Relaxed crystal structures

LaCu2Ga2 (P4/nmm), relaxed in r2SCAN:
{"group": "P4/nmm", "origin": 2, "cell": {"a": 4.281, "c": 9.986}, "sites": [["La", "2c", 0.25, 0.25, 0.2463], ["Cu", "2a", 0.75, 0.25, 0], ["Cu", "2c", 0.25, 0.25, 0.629], ["Ga", "2b", 0.75, 0.25, 0.5], ["Ga", "2c", 0.25, 0.25, 0.8754]]}

LaHg6 (P4/mmm), relaxed in r2SCAN:
{"group": "P4/mmm", "cell": {"a": 5.046, "c": 7.352}, "sites": [["La", "1a", 0, 0, 0], ["Hg", "1b", 0, 0, 0.5], ["Hg", "1c", 0.5, 0.5, 0], ["Hg", "4i", 0, 0.5, 0.2834]]}

Dy2InGe2 (P4/mbm), relaxed in r2SCAN:
{"group": "P4/mbm", "cell": {"a": 7.331, "c": 4.182}, "sites": [["Dy", "4g", 0.1781, 0.6781, 0], ["In", "2b", 0, 0, 0.5], ["Ge", "4h", 0.3789, 0.8789, 0.5]]}

Co6AlGe (P4/mmm), relaxed in r2SCAN:
{"group": "P4/mmm", "cell": {"a": 3.994, "c": 5.657}, "sites": [["Co", "1a", 0, 0, 0], ["Co", "1d", 0.5, 0.5, 0.5], ["Co", "4i", 0, 0.5, 0.2475], ["Al", "1b", 0, 0, 0.5], ["Ge", "1c", 0.5, 0.5, 0]]}

LaCu2Ga2 (I4/mmm), relaxed in r2SCAN:
{"group": "I4/mmm", "cell": {"a": 4.341, "c": 9.778}, "sites": [["La", "2a", 0, 0, 0], ["Cu", "4d", 0, 0.5, 0.25], ["Ga", "4e", 0, 0, 0.3703]]}
